Crystal record: K5NI2 (P4/mmm)

The formula and the starting structure were drawn at random, so another structure may well be more stable.

VASP relaxed the cell in PBE, with PBE PAW potentials (N, K_sv, I), a 520 eV cutoff, Gaussian smearing of 0.1 eV. A copy was also relaxed with the machine-learned potential SevenNet-0.

Computing times, on virtual CPUs of a shared server
Method | k-points | One run
PBE (VASP) | 8×8×3 | 4.1 min on 2 CPUs
r2SCAN (VASP) | 8×8×3 | 6.8 min on 6 CPUs
SevenNet-0 | n/a | under 1 s on 1 CPU
One run is the wall time to compute the 8-atom cell from scratch, at fixed geometry with those k-points, plus any analysis of its bands, orbitals and charges, which differs between methods.

A machine-learned potential finds that this structure, once disturbed, distorts and gains at least 34 meV per atom. The density of states is a broadened average over interpolated bands, and can be 20% or more from the value at the Fermi level itself. The orbitals' densities at the program's own Fermi level add up to more than the PBE density of states. Two such values in three are over 10% too low, and some by half. The formation energy's elemental references include the I2 molecule.

{"space_group": "P4/mmm (No. 123)", "abc_angstrom": [4.922, 4.922, 12.64], "angles": [90, 90, 90], "sites": [["N", "1c", 0.5, 0.5, 0], ["K", "4i", 0, 0.5, 0.1272], ["K", "1d", 0.5, 0.5, 0.5], ["I", "2g", 0, 0, 0.3385]]}

Property | PBE | SevenNet-0
Formation energy (eV/atom) | −0.498 | −0.576
Volume per atom (Å³) | 38.28 | 38.78
Density of states at E_F (states/eV per atom) | 0.15 | n/a

It has no band gap in PBE, and the states at the Fermi level are mainly N p.

At 0 K, SevenNet-0 finds it unstable, with imaginary vibration at the zone centre (down to 49i cm⁻¹).